Relaxed point defects in GaInTe2 (P-6m2)

Each is one defect in a periodic cell, named by the atoms that it adds and removes. Nearby atoms may have rearranged, and its site needn't be the most stable one. Unless it was free, the lattice is the bulk crystal's, which may come from another functional.

One interstitial Ga atom (Ga15In14Te28, charge +1), relaxed in r2SCAN+rVV10:
57
Lattice="8.3716 7.25 0 -2.0929 10.875 0 0 0 17.4201" pbc="T T T"
Ga 2.05 3.645 1.135
Ga 8.28 7.203 1.128
Ga 4.152 7.323 1.129
Ga 6.332 10.84 1.136
Ga 2.067 10.854 1.121
Ga 4.186 14.51 1.144
Ga -0.02 7.254 1.173
Te 4.15 4.874 2.317
Te -0.069 12.074 2.3
Te 4.187 12.061 2.315
Te -0.022 4.834 2.392
Te 6.241 8.448 2.379
Te 2.052 8.479 2.384
Te 6.243 15.698 2.394
Ga 2.067 13.254 4.127
Te 6.315 10.821 5.844
Te 0.022 7.211 5.881
Te 4.202 7.21 5.852
Te 6.286 18.061 5.856
Te 2.109 3.566 6.002
Te 2.111 10.833 5.982
Te 4.181 14.429 5.989
In -0.03 2.308 7.372
In 6.283 6.046 7.358
In 2.133 6.061 7.366
In -0.036 9.602 7.366
In 4.28 9.601 7.353
In 6.354 13.193 7.357
In 2.111 13.227 7.535
In 0.02 2.35 10.148
In 2.135 5.996 10.133
In 6.315 5.996 10.135
In 0.018 9.617 10.135
In 4.227 9.607 10.129
In 6.316 13.222 10.13
In 2.124 13.235 10.281
Te 2.078 3.597 11.599
Te 0.026 7.196 11.557
Te 4.215 7.196 11.578
Te -2.069 10.818 11.593
Te 2.12 10.774 11.596
Te 6.295 10.82 11.585
Te 4.251 14.467 11.595
Te -0.035 4.837 14.926
Te 4.153 4.821 14.939
Te 2.047 8.442 14.928
Te 6.247 8.446 14.913
Te -0.044 12.076 14.944
Te 4.157 12.072 14.947
Te 6.255 15.685 14.931
Ga 2.059 3.624 16.126
Ga 4.161 7.245 16.115
Ga 8.339 7.222 16.117
Ga 2.068 10.857 16.114
Ga 6.274 10.85 16.122
Ga 4.17 14.493 16.133
Ga -0.021 7.235 16.159

One interstitial Ga atom (Ga15In14Te28, charge +3), relaxed in r2SCAN+rVV10:
57
Lattice="8.3716 7.25 0 -2.0929 10.875 0 0 0 17.4201" pbc="T T T"
Ga 2.088 3.838 1.152
Ga 8.181 7.143 1.162
Ga 4.181 7.247 1.218
Ga -0.016 7.264 1.197
Ga 2.274 10.759 1.154
Ga 6.293 10.871 1.197
Ga 4.156 14.471 1.197
Te -0.012 12.083 2.063
Te 4.18 4.837 2.448
Te -0.028 4.853 2.44
Te 2.068 8.44 2.448
Te 6.241 8.471 2.449
Te 4.193 12.074 2.443
Te 6.234 15.683 2.432
Ga 0.019 12.09 4.679
Te 4.215 7.247 5.806
Te -0.006 7.256 5.807
Te 6.295 10.893 5.808
Te 4.206 14.498 5.82
Te 0.033 0.03 5.891
Te 2.11 3.596 5.922
Te 2.08 10.885 5.938
In 6.296 13.292 7.323
In -0.065 2.47 7.413
In 6.138 5.919 7.404
In 2.093 6.279 7.383
In -0.01 9.577 7.417
In 4.414 9.57 7.388
In 2.198 13.33 7.431
In 6.293 13.298 10.101
In -0.001 2.43 10.175
In 2.095 6.03 10.172
In 6.329 6.057 10.195
In 0.004 9.655 10.179
In 4.19 9.693 10.174
In 2.128 13.312 10.191
Te 0.021 0.022 11.599
Te 2.1 3.63 11.58
Te -0.006 7.237 11.579
Te 4.192 7.258 11.559
Te 2.092 10.879 11.578
Te 6.277 10.904 11.578
Te 4.226 14.512 11.592
Te -0.038 4.841 14.978
Te 4.173 4.843 14.969
Te 2.076 8.434 14.969
Te 6.239 8.456 14.975
Te -0.025 12.077 15.032
Te 4.169 12.082 14.976
Te 6.249 15.696 14.978
Ga 2.081 3.653 16.136
Ga 8.333 7.232 16.145
Ga 2.107 10.843 16.139
Ga 4.176 7.243 16.196
Ga -0.011 7.253 16.182
Ga 6.269 10.866 16.181
Ga 4.167 14.492 16.183

One interstitial Ga atom (Ga15In14Te28, charge -1), relaxed in r2SCAN+rVV10:
57
Lattice="8.3716 7.25 0 -2.0929 10.875 0 0 0 17.4201" pbc="T T T"
Ga 2.037 3.616 1.163
Ga -0.033 7.255 1.193
Ga 4.15 7.272 1.175
Ga 8.34 7.263 1.187
Ga 2.037 10.881 1.179
Ga 6.232 10.87 1.176
Ga 4.146 14.511 1.201
Te -0.058 4.827 2.381
Te 4.101 4.851 2.366
Te 2.046 8.473 2.394
Te 6.235 8.466 2.407
Te -0.051 12.093 2.411
Te 4.125 12.085 2.385
Te 6.238 15.727 2.404
Te 4.104 14.601 5.546
Te 0.085 7.096 5.663
Te 4.297 7.249 5.758
Te 2.223 10.833 5.902
Te 6.392 10.86 5.863
Te 0.109 0.148 6.087
Te 2.081 3.463 6.088
In 0.101 9.431 7.149
In 6.128 13.445 7.085
In 6.368 5.991 7.255
In 2.248 6.07 7.269
In 4.364 9.613 7.296
In 2.325 13.288 7.324
In -0.115 4.046 8.068
Ga 1.551 1.389 8.161
In 0.072 9.582 9.921
In 6.439 13.196 9.889
In 6.312 5.841 10.038
In 2.157 5.975 10.038
In 4.312 9.549 10.065
In 2.179 13.191 10.075
In -0.024 2.225 10.255
Te 2.14 10.734 11.438
Te 2.191 3.565 11.519
Te 4.291 7.141 11.519
Te 0.058 7.174 11.464
Te -2.04 10.624 11.535
Te 4.309 14.345 11.519
Te 6.278 10.879 11.58
Te 2.035 8.458 14.945
Te 6.226 8.465 14.937
Te -0.062 12.085 14.948
Te -0.055 4.846 14.953
Te 4.139 4.844 14.961
Te 4.117 12.092 14.972
Te 6.224 15.702 14.978
Ga 2.049 3.631 16.151
Ga -0.036 7.254 16.179
Ga 4.147 7.265 16.159
Ga 8.325 7.253 16.168
Ga 2.038 10.87 16.165
Ga 6.235 10.875 16.16
Ga 4.137 14.505 16.187

One interstitial Ga atom (Ga15In14Te28, charge -3), loosely relaxed in r2SCAN+rVV10:
57
Lattice="8.3716 7.25 0 -2.0929 10.875 0 0 0 17.4201" pbc="T T T"
Ga 2.026 3.667 1.166
Ga -0.067 7.276 1.217
Ga 4.136 7.292 1.217
Ga 8.321 7.321 1.168
Ga 2.031 10.916 1.171
Ga 6.202 10.916 1.156
Ga 4.119 14.545 1.219
Te -0.097 4.829 2.402
Te 4.1 4.871 2.422
Te 2.022 8.503 2.416
Te 6.217 8.514 2.407
Te -0.058 12.133 2.406
Te 4.115 12.102 2.411
Te 6.202 15.787 2.391
Te -0.29 7.042 5.352
Te 2.033 3.638 5.668
Te -2.077 10.887 5.709
Te 4.048 14.363 5.844
Te 4.08 7.292 5.915
Te 6.171 10.718 5.974
Te 1.87 10.853 6.122
In 6.324 6.014 7.113
In 1.746 6.096 7.073
In -0.257 9.171 7.245
In 6.215 13.245 7.232
In 0.122 2.352 7.302
In 4.014 9.684 7.46
In 4.027 3.799 7.896
Ga 0.733 12.055 8.309
In 2.319 5.766 9.829
In 6.453 5.903 9.892
In 0.227 9.806 10.035
In 6.496 13.305 10.009
In 0.144 2.315 10.081
In 4.213 9.588 10.227
In 2.445 12.941 10.283
Te 4.331 7.033 11.391
Te 0.273 7.201 11.352
Te 2.248 3.493 11.538
Te -2.035 10.762 11.507
Te 6.389 10.869 11.488
Te 4.441 14.49 11.571
Te 2.259 10.649 11.973
Te -0.054 4.883 14.921
Te 4.168 4.88 14.938
Te 6.195 8.503 14.928
Te -0.039 12.126 14.911
Te 4.133 12.175 14.948
Te 2.059 8.454 14.964
Te 6.248 15.761 14.967
Ga 2.065 3.672 16.133
Ga 8.33 7.333 16.14
Ga 2.062 10.907 16.138
Ga 6.232 10.933 16.132
Ga -0.036 7.288 16.191
Ga 4.154 7.271 16.194
Ga 4.161 14.567 16.194

One interstitial Ga atom (Ga15In14Te28, charge +2, atomic moments summing to 0.6 μB), relaxed in r2SCAN+rVV10:
57
Lattice="8.3716 7.25 0 -2.0929 10.875 0 0 0 17.4201" pbc="T T T"
Ga 2.081 3.826 1.122
Ga 8.185 7.146 1.131
Ga 2.244 10.77 1.132
Ga 4.178 7.247 1.215
Ga -0.02 7.266 1.194
Ga 6.284 10.87 1.194
Ga 4.156 14.483 1.194
Te -0.03 12.088 1.993
Te 4.168 4.834 2.436
Te -0.029 4.85 2.423
Te 2.065 8.447 2.437
Te 6.245 8.466 2.437
Te 4.176 12.078 2.424
Te 6.234 15.693 2.427
Ga 0.019 12.074 4.69
Te 4.193 7.235 5.848
Te -0.008 7.266 5.843
Te 6.314 10.888 5.838
Te 4.215 14.509 5.849
Te 2.121 3.664 5.943
Te 8.35 7.256 5.973
Te 2.15 10.86 5.98
In 6.295 13.292 7.335
In -0.029 2.477 7.412
In 6.149 5.959 7.424
In 2.084 6.218 7.405
In 0.009 9.603 7.414
In 4.39 9.585 7.399
In 2.188 13.334 7.409
In 6.299 13.293 10.113
In 0.008 2.437 10.173
In 6.293 6.033 10.201
In 2.108 6.055 10.188
In 0.011 9.657 10.173
In 4.235 9.664 10.176
In 2.131 13.308 10.17
Te 0.012 0.017 11.585
Te 2.112 3.63 11.583
Te -0.009 7.248 11.596
Te 4.201 7.257 11.614
Te 2.112 10.875 11.561
Te 6.297 10.903 11.602
Te 4.221 14.489 11.604
Te -0.045 4.841 14.957
Te 4.182 4.844 14.957
Te 2.068 8.426 14.961
Te 6.227 8.465 14.957
Te -0.029 12.075 15.017
Te 4.172 12.081 14.962
Te 6.245 15.686 14.962
Ga 2.08 3.661 16.116
Ga 8.316 7.226 16.123
Ga 2.108 10.84 16.125
Ga -0.018 7.247 16.178
Ga 4.175 7.243 16.192
Ga 6.267 10.868 16.178
Ga 4.166 14.488 16.178

One interstitial Te atom (Ga14In14Te29, charge +2), relaxed in r2SCAN+rVV10:
57
Lattice="8.3716 7.25 0 -2.0929 10.875 0 0 0 17.4201" pbc="T T T"
Ga 8.095 7.137 1.012
Ga 2.261 10.767 1.031
Ga 2.057 3.912 1.092
Ga 4.137 14.499 1.15
Ga -0.042 7.315 1.165
Ga 4.173 7.288 1.165
Ga 6.258 10.908 1.163
Te -0.076 12.108 1.729
Te -0.054 4.898 2.394
Te 4.16 4.873 2.391
Te 2.069 8.479 2.394
Te 6.241 8.498 2.398
Te 4.137 12.094 2.39
Te 6.192 15.73 2.381
Te -0.036 11.154 4.402
Te 4.225 14.475 5.841
Te 2.14 3.691 5.889
Te 4.204 7.234 5.917
Te 0.017 7.296 5.922
Te 6.345 10.892 5.904
Te 2.259 10.852 6.233
Te 8.3 7.283 6.312
In 2.094 6.069 7.407
In 6.302 13.315 7.371
In 2.122 13.436 7.418
In 0.091 2.637 7.474
In 6.07 5.834 7.483
In 4.497 9.522 7.505
In 0.071 9.539 7.592
In 6.311 13.319 10.148
In 0.07 2.499 10.228
In 6.302 6.022 10.25
In 2.105 6.057 10.182
In 2.129 13.368 10.185
In 0.047 9.654 10.332
In 4.263 9.672 10.265
Te 0.002 0.056 11.604
Te 4.195 7.241 11.635
Te 2.157 10.941 11.608
Te 6.333 10.931 11.643
Te 4.235 14.488 11.65
Te 2.151 3.668 11.673
Te 0.01 7.217 11.664
Te -0.064 4.866 14.945
Te 4.181 4.867 14.931
Te 2.046 8.432 14.896
Te 6.194 8.504 14.888
Te 4.172 12.111 14.908
Te 6.232 15.686 14.888
Te -0.045 12.1 14.974
Ga 8.27 7.229 16.019
Ga 2.111 10.846 16.032
Ga 2.071 3.687 16.081
Ga -0.037 7.283 16.144
Ga 4.162 7.274 16.143
Ga 6.247 10.885 16.147
Ga 4.161 14.505 16.135

One interstitial Te atom (Ga14In14Te29, charge +4), relaxed in r2SCAN+rVV10:
57
Lattice="8.3716 7.25 0 -2.0929 10.875 0 0 0 17.4201" pbc="T T T"
Ga 2.018 3.681 1.043
Ga 2.096 10.803 1.053
Ga 4.232 14.494 1.061
Ga -0.008 7.249 1.201
Ga 4.132 7.41 1.195
Ga 6.434 10.823 1.199
Ga 6.15 17.995 1.194
Te 4.167 4.804 2.232
Te -0.012 12.103 2.205
Te 4.165 12.071 2.273
Te 6.261 8.446 2.436
Te 2.035 8.507 2.446
Te 6.223 15.644 2.437
Te 0.041 4.841 2.452
Te 2.039 13.267 4.207
Te -0.004 7.299 5.824
Te 4.181 7.323 5.772
Te 6.374 10.905 5.782
Te 6.246 18.094 5.758
Te 2.162 3.615 6.113
Te 2.075 10.927 6.083
Te 4.143 14.459 6.083
In -0.066 2.281 7.345
In 2.127 6.248 7.336
In 6.227 6.184 7.328
In 4.38 9.681 7.324
In -0.183 9.638 7.385
In 6.429 13.212 7.372
In 2.128 13.284 7.77
In 0.026 2.405 10.134
In 2.124 6.03 10.108
In 6.299 6.048 10.117
In 4.195 9.688 10.111
In -0.006 9.707 10.162
In 6.281 13.281 10.154
In 2.114 13.297 10.503
Te 0.026 7.254 11.512
Te 4.195 7.261 11.519
Te 2.012 3.689 11.638
Te 8.356 7.265 11.583
Te 2.107 10.78 11.648
Te 6.286 10.855 11.552
Te 4.283 14.572 11.649
Te -0.078 4.841 14.936
Te 4.174 4.83 14.923
Te 2.078 8.397 14.943
Te -0.017 12.072 14.923
Te 4.183 12.057 14.907
Te 6.308 15.722 14.954
Te 6.26 8.443 15.063
Ga 2.055 3.635 16.047
Ga 2.099 10.835 16.054
Ga 4.208 14.484 16.059
Ga -0.004 7.231 16.183
Ga 4.156 7.19 16.157
Ga -2.044 10.871 16.15
Ga 6.243 10.892 16.166

One interstitial Te atom (Ga14In14Te29, charge -2), loosely relaxed in r2SCAN+rVV10:
57
Lattice="8.3716 7.25 0 -2.0929 10.875 0 0 0 17.4201" pbc="T T T"
Ga 4.147 14.37 1.134
Ga 2.089 3.515 1.195
Ga 0.017 7.132 1.179
Ga 4.151 7.163 1.213
Ga 2.053 10.748 1.191
Ga 6.245 10.779 1.206
Ga 6.258 17.993 1.177
Te 6.239 15.542 2.333
Te -0.014 4.726 2.397
Te 4.181 4.738 2.383
Te 6.252 8.354 2.404
Te -0.041 11.976 2.401
Te 4.109 11.982 2.389
Te 2.053 8.356 2.455
Te -1.997 10.446 5.44
Te 6.201 11.045 5.569
Te 2.321 3.715 5.753
Te 4.378 7.187 6.034
Te 4.329 14.36 6.011
Te 0.111 7.19 6.068
Te 2.098 10.795 6.059
In 0.013 2.235 6.267
In 4.42 9.69 7.318
In 6.514 5.945 7.44
In 2.164 13.276 7.391
In 2.214 5.983 7.495
In -0.097 9.687 7.457
In 6.536 13.093 7.609
Te 8.019 8.678 8.809
In -0.104 4.066 9.537
In 4.453 9.822 10.078
In -0.122 9.768 10.239
In 1.957 13.354 10.152
In 6.446 6.014 10.268
In 2.262 6.086 10.278
In 5.991 13.538 10.356
Te 2.158 10.867 11.432
Te 1.976 3.624 11.608
Te 0.027 7.29 11.562
Te 4.341 7.431 11.556
Te 6.314 11.066 11.716
Te 3.864 14.571 11.837
Te -2.075 10.785 11.912
Te -0.048 4.725 14.987
Te 4.112 4.777 15.003
Te 2.051 8.36 14.95
Te 6.235 8.364 14.984
Te -0.032 11.982 14.963
Te 4.121 11.962 14.955
Te 6.247 15.576 14.957
Ga 4.14 14.386 16.136
Ga 2.056 3.515 16.185
Ga -0.017 7.141 16.174
Ga 4.147 7.181 16.202
Ga 2.053 10.761 16.177
Ga 6.233 10.776 16.188
Ga 6.257 18.002 16.157

One interstitial Te atom (Ga14In14Te29, charge -4), loosely relaxed in r2SCAN+rVV10:
57
Lattice="8.3716 7.25 0 -2.0929 10.875 0 0 0 17.4201" pbc="T T T"
Ga 1.997 3.819 1.241
Ga 4.08 7.196 1.23
Ga -0.113 7.264 1.243
Ga 6.072 10.885 1.232
Ga 6.275 18.046 1.234
Ga 2.02 10.907 1.257
Ga 4.374 14.599 1.359
Te 6.225 8.401 2.317
Te -0.185 12.213 2.415
Te -0.268 4.862 2.463
Te 2.004 8.353 2.464
Te 4.008 4.963 2.651
Te 4.148 11.828 2.768
Te 6.603 15.924 2.789
Te 4.225 7.239 5.807
Te 6.319 10.842 5.844
Te 2.14 3.594 5.882
Te 0.064 7.21 5.881
Te 2.112 10.835 5.867
Te -2.067 10.877 5.87
Te 4.236 14.482 5.859
In 0.038 2.408 7.334
In 2.18 6.022 7.321
In 6.303 6.043 7.316
In 0.022 9.643 7.323
In 4.249 9.627 7.317
In 2.158 13.254 7.32
In 6.336 13.255 7.319
In 0.036 2.409 10.082
In 2.182 6.021 10.099
In 6.305 6.042 10.099
In 0.024 9.642 10.096
In 4.249 9.629 10.101
In 2.159 13.252 10.097
In 6.338 13.254 10.103
Te 2.142 3.591 11.534
Te 0.066 7.21 11.54
Te -2.066 10.876 11.546
Te 4.226 7.239 11.608
Te 2.112 10.834 11.552
Te 6.32 10.841 11.577
Te 4.236 14.483 11.559
Te 4.164 11.814 14.628
Te 6.608 15.916 14.635
Te 4.014 4.975 14.755
Te -0.238 4.851 14.972
Te 2.005 8.355 14.956
Te -0.19 12.193 14.99
Te 6.228 8.4 15.103
Ga 4.372 14.578 16.024
Ga 2.026 10.913 16.143
Ga 2.056 3.777 16.195
Ga 4.081 7.199 16.19
Ga -0.107 7.255 16.179
Ga 6.086 10.888 16.182
Ga 6.272 18.039 16.19
Te 2.322 13.399 17.401

One interstitial Te atom (Ga14In14Te29, charge +1, atomic moments summing to 0.6 μB), relaxed in r2SCAN+rVV10:
57
Lattice="8.3716 7.25 0 -2.0929 10.875 0 0 0 17.4201" pbc="T T T"
Ga 8.077 7.142 0.973
Ga 2.303 10.767 0.986
Ga 2.067 3.968 1.053
Ga -0.043 7.335 1.172
Ga 4.168 7.301 1.17
Ga 6.259 10.922 1.166
Ga 4.15 14.52 1.153
Te -0.05 12.136 1.522
Te -0.044 4.907 2.392
Te 4.161 4.881 2.398
Te 2.07 8.508 2.394
Te 6.254 8.508 2.393
Te 4.14 12.108 2.389
Te 6.196 15.761 2.386
Te -0.086 11.314 4.12
Te 4.209 14.495 5.931
Te 2.137 3.663 5.95
Te 4.224 7.239 5.991
Te 0.026 7.279 5.954
Te 6.328 10.857 5.955
Te 2.242 10.809 6.211
Te 8.298 7.205 6.339
In 2.111 6.049 7.428
In 2.126 13.344 7.432
In 6.309 13.291 7.381
In 0.073 2.535 7.476
In 6.122 5.89 7.573
In 0.076 9.571 7.571
In 4.408 9.567 7.559
In 0.063 2.487 10.228
In 2.112 6.067 10.198
In 2.127 13.333 10.193
In 6.308 13.305 10.156
In 6.265 6.021 10.322
In 0.049 9.644 10.307
In 4.277 9.655 10.309
Te 0.015 0.046 11.627
Te 2.142 10.919 11.643
Te 2.151 3.657 11.668
Te 0.001 7.214 11.668
Te 4.166 7.24 11.714
Te 6.344 10.928 11.675
Te 4.229 14.456 11.668
Te -0.073 4.879 14.925
Te 4.201 4.87 14.909
Te 2.046 8.407 14.885
Te 6.184 8.523 14.868
Te 4.198 12.115 14.885
Te 6.234 15.675 14.868
Te -0.041 12.108 14.984
Ga 8.244 7.219 15.982
Ga 2.146 10.83 15.993
Ga 2.073 3.731 16.054
Ga 4.172 7.269 16.142
Ga 6.254 10.891 16.149
Ga 4.164 14.499 16.136
Ga -0.042 7.285 16.15

One interstitial Te atom (Ga14In14Te29, charge +3, atomic moments summing to 0.6 μB), relaxed in r2SCAN+rVV10:
57
Lattice="8.3716 7.25 0 -2.0929 10.875 0 0 0 17.4201" pbc="T T T"
Ga 1.837 3.538 1.027
Ga 4.149 14.454 1.002
Ga 8.145 7.097 1.102
Ga 1.882 10.793 1.067
Ga -0.14 7.209 1.163
Ga 4.02 7.392 1.16
Ga 6.295 10.781 1.158
Te 4.017 4.731 2.112
Te -0.242 12.013 2.242
Te 4.018 12.036 2.219
Te -0.101 4.802 2.409
Te 6.149 8.401 2.392
Te 1.911 8.458 2.409
Te 6.102 15.62 2.4
Te 2.091 13.413 4.164
Te 4.359 7.343 5.837
Te -1.98 10.895 5.794
Te 0.16 7.322 5.888
Te 6.491 10.977 5.864
Te 2.246 10.994 6.044
Te 2.31 3.684 6.151
Te 4.394 14.536 6.204
In 0.075 2.335 7.36
In 6.419 6.217 7.416
In 2.3 6.3 7.402
In 0.025 9.714 7.371
In 4.484 9.726 7.362
In 6.602 13.285 7.489
In 2.322 13.329 7.733
In 0.112 2.429 10.146
In 4.279 9.705 10.143
In 2.219 6.076 10.169
In 6.386 6.099 10.185
In 0.09 9.725 10.152
In 6.405 13.301 10.248
In 2.193 13.32 10.456
Te 2.106 3.701 11.641
Te 0.132 7.306 11.584
Te 4.282 7.297 11.596
Te -1.993 10.918 11.606
Te 6.372 10.856 11.596
Te 2.184 10.822 11.653
Te 4.339 14.585 11.663
Te -0.178 4.8 14.909
Te 4.041 4.786 14.907
Te 1.969 8.376 14.942
Te -0.143 12.021 14.88
Te 4.055 12.009 14.902
Te 6.196 15.663 14.88
Te 6.129 8.408 14.979
Ga 1.928 3.562 16.035
Ga 4.098 14.454 16.006
Ga -0.12 7.194 16.146
Ga 4.055 7.157 16.127
Ga 8.26 7.182 16.083
Ga 1.955 10.811 16.065
Ga 6.138 10.838 16.126

One interstitial Te atom (Ga14In14Te29, charge -1, atomic moments summing to 0.6 μB), loosely relaxed in r2SCAN+rVV10:
57
Lattice="8.3716 7.25 0 -2.0929 10.875 0 0 0 17.4201" pbc="T T T"
Ga 4.154 14.375 1.145
Ga 2.093 3.522 1.185
Ga 0.012 7.139 1.174
Ga 4.143 7.163 1.203
Ga 2.05 10.738 1.193
Ga 6.242 10.776 1.195
Ga 6.254 17.99 1.176
Te 6.243 15.542 2.342
Te -0.019 4.729 2.376
Te 4.186 4.741 2.374
Te 6.244 8.353 2.391
Te -0.042 11.979 2.385
Te 4.107 11.982 2.377
Te 2.048 8.348 2.455
Te -2.006 10.449 5.439
Te 6.175 11.049 5.552
Te 2.322 3.741 5.686
Te 2.09 10.774 6.006
Te 0.068 7.157 6.11
Te 4.345 7.182 6.064
Te 4.294 14.359 6.071
In 0.029 2.271 6.151
In 4.405 9.702 7.312
In 6.515 5.97 7.432
In -0.086 9.677 7.438
In 2.072 13.24 7.354
In 2.197 5.954 7.494
In 6.44 13.07 7.583
Te 8.008 8.747 8.703
In -0.04 3.879 9.904
In 4.413 9.845 10.073
In 1.936 13.344 10.116
In 6.492 6.101 10.243
In -0.141 9.827 10.216
In 2.213 6.097 10.277
In 6.137 13.408 10.375
Te 2.146 10.884 11.45
Te 4.321 7.424 11.502
Te 0.025 7.341 11.583
Te 3.972 14.567 11.659
Te 2.108 3.67 11.754
Te 6.252 10.997 11.846
Te -2.065 10.867 11.907
Te 2.057 8.36 14.945
Te -0.036 4.731 14.994
Te 4.15 4.771 15
Te 6.235 8.363 14.987
Te -0.028 11.982 14.967
Te 4.114 11.965 14.978
Te 6.247 15.578 14.964
Ga 2.078 3.518 16.176
Ga -0.012 7.149 16.17
Ga 4.148 7.181 16.194
Ga 2.046 10.754 16.184
Ga 6.237 10.778 16.183
Ga 4.158 14.386 16.153
Ga 6.258 18.005 16.158

In in place of one Ga atom (Ga13In15Te28, charge -2), relaxed in r2SCAN+rVV10:
56
Lattice="8.3716 7.25 0 -2.0929 10.875 0 0 0 17.4201" pbc="T T T"
In -0.035 1.476 0.762
Ga -0.142 7.302 1.23
Ga 4.208 7.379 1.207
Ga 2.034 10.93 1.218
Ga 4.275 14.613 1.213
Ga 2.203 3.676 1.293
Ga 6.194 10.967 1.315
Te 2.004 8.469 2.344
Te 0.012 4.855 2.401
Te 4.274 4.986 2.391
Te 4.074 12.207 2.406
Te 6.261 15.795 2.404
Te 6.029 8.641 2.641
Te 0.182 12.224 2.612
Te 0.009 7.257 5.839
Te 4.2 7.253 5.844
Te 4.2 14.505 5.841
Te 2.101 3.65 5.871
Te -2.078 10.882 5.865
Te 2.113 10.861 5.861
Te 6.294 10.9 5.886
In 0.024 2.422 7.32
In 6.292 6.037 7.305
In 2.111 6.071 7.314
In 0.023 9.658 7.31
In 4.21 9.656 7.316
In 2.115 13.294 7.292
In 6.3 13.322 7.318
In 0.023 2.425 10.094
In 6.281 6.033 10.087
In 2.114 6.053 10.087
In 0.025 9.655 10.089
In 4.21 9.651 10.093
In 2.1 13.284 10.07
In 6.295 13.304 10.094
Te 2.111 3.63 11.541
Te -2.082 10.868 11.528
Te 2.112 10.872 11.537
Te 6.29 10.884 11.541
Te 4.174 14.488 11.541
Te 0.015 7.243 11.556
Te 4.195 7.243 11.564
Te 6.252 15.497 14.8
Te 6.224 8.442 14.875
Te 0.014 12.058 14.911
Te 0.011 4.756 15.046
Te 4.16 4.811 15.042
Te 2.045 8.419 15.031
Te 4.198 11.999 15.08
Ga -0.056 7.192 16.209
Ga 4.222 7.262 16.186
Ga 2.044 10.866 16.197
Ga 4.194 14.455 16.193
Ga 6.252 17.86 16.192
Ga 2.064 3.497 16.269
Ga 6.379 10.713 16.301

In in place of one Te atom (Ga14In15Te27, charge +1), relaxed in r2SCAN+rVV10:
56
Lattice="8.3716 7.25 0 -2.0929 10.875 0 0 0 17.4201" pbc="T T T"
Ga 6.259 18.092 1.043
Ga 2.044 3.639 1.211
Ga 0.044 7.202 1.184
Ga 4.106 7.163 1.182
Ga 2.11 10.804 1.217
Ga 6.251 10.928 1.185
Ga 4.089 14.437 1.19
Te 6.23 8.433 2.271
Te -0.057 12.035 2.342
Te 6.239 15.671 2.281
Te -0.047 4.827 2.45
Te 4.129 4.789 2.46
Te 2.076 8.416 2.459
Te 4.144 12.059 2.463
In 8.181 7.17 4.559
Te 1.93 3.501 5.939
Te -0.008 7.502 5.948
Te 6.408 10.682 5.948
Te 4.393 7.129 6.025
Te 1.959 10.997 5.956
Te 4.368 14.708 5.96
In 2.047 6.032 7.296
In 4.109 9.666 7.279
In 6.402 13.22 7.291
In 2.157 13.483 7.303
In 0.029 1.951 7.495
In -0.368 10.017 7.453
In 6.676 6.24 7.58
In 2.095 6.051 10.069
In 4.184 9.704 10.051
In 6.333 13.277 10.067
In 2.133 13.388 10.076
In -0.054 9.75 10.236
In 0.039 2.349 10.265
In 6.42 6.108 10.358
Te 0.019 7.256 11.538
Te 4.159 7.294 11.517
Te 6.261 10.887 11.542
Te 2.127 10.959 11.515
Te 2.137 3.678 11.573
Te 4.25 14.467 11.57
Te -2.035 10.919 11.888
Te -0.026 4.802 14.967
Te 4.151 4.805 14.96
Te 2.051 8.437 14.958
Te 6.204 8.451 14.972
Te 0.015 12.083 14.987
Te 4.145 12.05 14.972
Te 6.24 15.639 14.974
Ga 6.26 18.1 16.052
Ga 2.078 3.614 16.192
Ga -0.007 7.213 16.169
Ga 4.141 7.211 16.168
Ga 2.089 10.833 16.196
Ga 6.256 10.865 16.171
Ga 4.143 14.46 16.176

In in place of one Te atom (Ga14In15Te27, charge +3), relaxed in r2SCAN+rVV10:
56
Lattice="8.3716 7.25 0 -2.0929 10.875 0 0 0 17.4201" pbc="T T T"
Ga 6.278 18.078 1.098
Ga 2.059 3.637 1.305
Ga 0.072 7.235 1.311
Ga 4.199 7.157 1.341
Ga 2.157 10.786 1.314
Ga 6.298 10.878 1.321
Ga 4.151 14.444 1.325
Te -0.067 11.998 2.425
Te -0.015 4.833 2.53
Te 4.156 4.761 2.549
Te 6.367 8.379 2.492
Te 6.283 15.75 2.463
Te 2.137 8.413 2.557
Te 4.189 12.042 2.553
In -2.011 10.863 4.707
Te 1.997 3.571 5.78
Te 4.253 7.224 5.795
Te -0.043 7.366 5.77
Te 6.295 10.822 5.785
Te 2.019 11.007 5.78
Te 4.251 14.612 5.795
In 2.053 6.065 7.202
In 4.12 9.686 7.209
In 6.304 13.301 7.247
In -0.008 9.753 7.297
In 2.097 13.419 7.259
In -0.039 2.604 7.445
In 6.228 6.036 7.41
In 2.084 6.064 9.982
In 4.17 9.711 9.981
In 6.279 13.304 10.019
In 2.101 13.363 10.031
In -0.047 9.736 10.116
In -0.005 2.424 10.24
In 6.328 6.113 10.213
Te -0.002 7.274 11.441
Te 2.095 10.933 11.448
Te 2.12 3.703 11.509
Te 4.13 7.31 11.451
Te 6.208 10.918 11.507
Te 4.202 14.514 11.498
Te 0.022 0.034 11.652
Te 6.238 8.433 15.028
Te 0.034 12.053 15.033
Te 6.28 15.627 15.032
Te -0.006 4.788 15.111
Te 4.191 4.792 15.12
Te 2.108 8.403 15.114
Te 4.189 12.041 15.126
Ga 6.283 18.081 16.107
Ga 2.103 3.559 16.28
Ga 0.005 7.216 16.285
Ga 4.227 7.205 16.31
Ga 2.098 10.828 16.288
Ga 6.294 10.803 16.295
Ga 4.215 14.468 16.299
